Relaxed structures: F-43m AlSb(110) on Fm-3m MgO(100)

2 cells of AlSb(110) on 6 of MgO(100), with [001] along [011]; the film is strained by +1.8% and −4.0% in the plane and +1.4% along its normal. The learned potential PET-MAD placed the film on the substrate, for up to three pairs of terminations. DFT then relaxed up to 6 Å on each side of the interface, with the rest of the substrate held and the rest of the film rigid, and the same atoms of each slab alone.

The interface (22 Al, 54 Mg, 54 O and 22 Sb atoms), relaxed in r2SCAN+rVV10:
152
Lattice="5.9181 0 0 0 8.8772 0 0 0 56" pbc="T T F"
Mg 2.956 0 7.011
Mg 5.915 0 7.011
O 1.477 1.479 6.995
O 4.436 1.479 6.995
Mg 2.956 2.959 7.011
Mg 5.915 2.959 7.011
O 1.477 4.438 6.995
O 4.436 4.438 6.995
Mg 2.956 5.918 7.011
Mg 5.915 5.918 7.011
O 1.477 7.397 6.995
O 4.436 7.397 6.995
O 2.956 -0.001 9.118
O 5.915 -0.001 9.118
Mg 1.477 1.479 9.099
Mg 4.436 1.479 9.099
O 2.956 2.958 9.118
O 5.915 2.958 9.118
Mg 1.477 4.439 9.099
Mg 4.436 4.439 9.099
O 2.956 5.918 9.118
O 5.915 5.918 9.118
Mg 1.477 7.397 9.099
Mg 4.436 7.397 9.099
Mg 2.957 0 11.193
Mg 5.916 0 11.193
O 1.478 1.479 11.211
O 4.437 1.479 11.211
Mg 2.957 2.959 11.193
Mg 5.916 2.959 11.193
O 1.478 4.438 11.211
O 4.437 4.438 11.211
Mg 2.957 5.918 11.193
Mg 5.916 5.918 11.193
O 1.478 7.397 11.211
O 4.437 7.397 11.211
O 0 0 13.293
O 2.959 0 13.293
Mg 1.48 1.48 13.293
Mg 4.439 1.48 13.293
O 0 2.959 13.293
O 2.959 2.959 13.293
Mg 1.48 4.439 13.293
Mg 4.439 4.439 13.293
O 0 5.918 13.293
O 2.959 5.918 13.293
Mg 1.48 7.398 13.293
Mg 4.439 7.398 13.293
Mg 0 0 15.386
Mg 2.959 0 15.386
O 1.48 1.48 15.386
O 4.439 1.48 15.386
Mg 0 2.959 15.386
Mg 2.959 2.959 15.386
O 1.48 4.439 15.386
O 4.439 4.439 15.386
Mg 0 5.918 15.386
Mg 2.959 5.918 15.386
O 1.48 7.398 15.386
O 4.439 7.398 15.386
O 0 0 17.478
O 2.959 0 17.478
Mg 1.48 1.48 17.478
Mg 4.439 1.48 17.478
O 0 2.959 17.478
O 2.959 2.959 17.478
Mg 1.48 4.439 17.478
Mg 4.439 4.439 17.478
O 0 5.918 17.478
O 2.959 5.918 17.478
Mg 1.48 7.398 17.478
Mg 4.439 7.398 17.478
Mg 2.967 -0.001 19.583
Mg 5.913 -0.001 19.588
O 1.48 1.49 19.587
O 4.44 1.491 19.578
Mg 0.005 2.955 19.575
Mg 2.953 2.956 19.577
O 1.477 4.438 19.592
O 4.439 4.438 19.553
Mg 0.005 5.922 19.575
Mg 2.953 5.92 19.577
O 1.48 7.387 19.587
O 4.44 7.385 19.579
Mg 4.437 4.438 21.558
O 2.973 8.876 21.64
O 5.915 -0.001 21.66
Mg 1.483 1.474 21.68
Mg 4.442 1.483 21.701
O 2.986 2.998 21.716
O 5.887 2.99 21.719
Mg 1.473 4.438 21.734
O 2.986 5.878 21.717
O 5.887 5.886 21.72
Mg 1.483 7.402 21.681
Mg 4.442 7.393 21.702
Mg 2.965 -0.001 23.732
O 1.509 1.446 23.703
O 1.509 7.43 23.704
Mg 0.018 0 23.804
O 4.429 1.487 23.77
O 1.441 4.437 23.797
O 4.43 7.388 23.773
Mg 0.061 2.871 23.875
Mg 2.907 2.908 23.87
Mg 0.062 6.004 23.876
Mg 2.907 5.966 23.872
O 4.286 4.434 24.586
Al 4.652 4.429 26.393
Sb 0.198 2.2 26.738
Sb 0.204 6.65 26.741
Al 4.868 8.862 27.331
Sb 3.114 4.422 28.726
Al 1.542 2.299 28.987
Al 1.544 6.546 28.992
Sb 2.9 8.861 29.035
Al 4.453 4.421 31.079
Sb 0.043 2.226 31.173
Sb 0.042 6.618 31.174
Al 4.513 8.861 31.168
Al 1.54 2.203 33.357
Sb 3.013 4.422 33.356
Al 1.54 6.641 33.357
Sb 3.013 8.861 33.356
Sb 0.054 2.203 35.566
Al 4.499 4.422 35.566
Sb 0.054 6.641 35.566
Al 4.499 8.861 35.566
Al 1.54 2.203 37.775
Sb 3.013 4.422 37.775
Al 1.54 6.641 37.775
Sb 3.013 8.861 37.775
Sb 0.054 2.203 39.984
Al 4.499 4.422 39.984
Sb 0.054 6.641 39.984
Al 4.499 8.861 39.984
Al 1.54 2.203 42.194
Sb 3.013 4.422 42.193
Al 1.54 6.641 42.194
Sb 3.013 8.861 42.193
Sb 0.083 2.21 44.426
Al 4.52 4.429 44.374
Sb 0.083 6.649 44.426
Al 4.52 8.868 44.374
Sb 3.001 4.435 46.56
Sb 3.001 8.874 46.56
Al 1.512 2.217 46.712
Al 1.512 6.655 46.712
Al 4.981 4.434 48.289
Al 4.981 8.872 48.289
Sb 0.277 2.214 49.081
Sb 0.277 6.652 49.081

The strained slab of F-43m AlSb(110) alone (22 Al and 22 Sb atoms), relaxed in r2SCAN+rVV10:
44
Lattice="5.9181 0 0 0 8.8772 0 0 0 35.84" pbc="T T F"
Sb 0.304 2.191 6.596
Sb 0.304 6.629 6.596
Al 4.994 4.41 7.386
Al 4.994 8.849 7.386
Al 1.526 2.19 8.984
Al 1.526 6.629 8.984
Sb 3.02 4.41 9.124
Sb 3.02 8.848 9.124
Sb 0.101 2.188 11.265
Al 4.534 4.407 11.321
Sb 0.101 6.626 11.265
Al 4.534 8.846 11.322
Al 1.559 2.183 13.502
Sb 3.032 4.402 13.502
Al 1.559 6.622 13.502
Sb 3.032 8.841 13.502
Sb 0.073 2.183 15.711
Al 4.518 4.402 15.711
Sb 0.073 6.621 15.711
Al 4.518 8.841 15.711
Al 1.559 2.183 17.92
Sb 3.032 4.402 17.92
Al 1.559 6.622 17.92
Sb 3.032 8.841 17.92
Sb 0.073 2.183 20.129
Al 4.518 4.402 20.13
Sb 0.073 6.621 20.129
Al 4.518 8.841 20.13
Al 1.559 2.183 22.339
Sb 3.032 4.402 22.339
Al 1.559 6.622 22.339
Sb 3.032 8.841 22.339
Al 4.539 4.409 24.519
Al 4.539 8.848 24.519
Sb 0.102 2.191 24.572
Sb 0.102 6.629 24.572
Sb 3.02 4.415 26.705
Sb 3.02 8.854 26.705
Al 1.531 2.197 26.857
Al 1.531 6.635 26.857
Al 5 4.414 28.434
Al 5 8.852 28.434
Sb 0.295 2.194 29.227
Sb 0.295 6.633 29.227
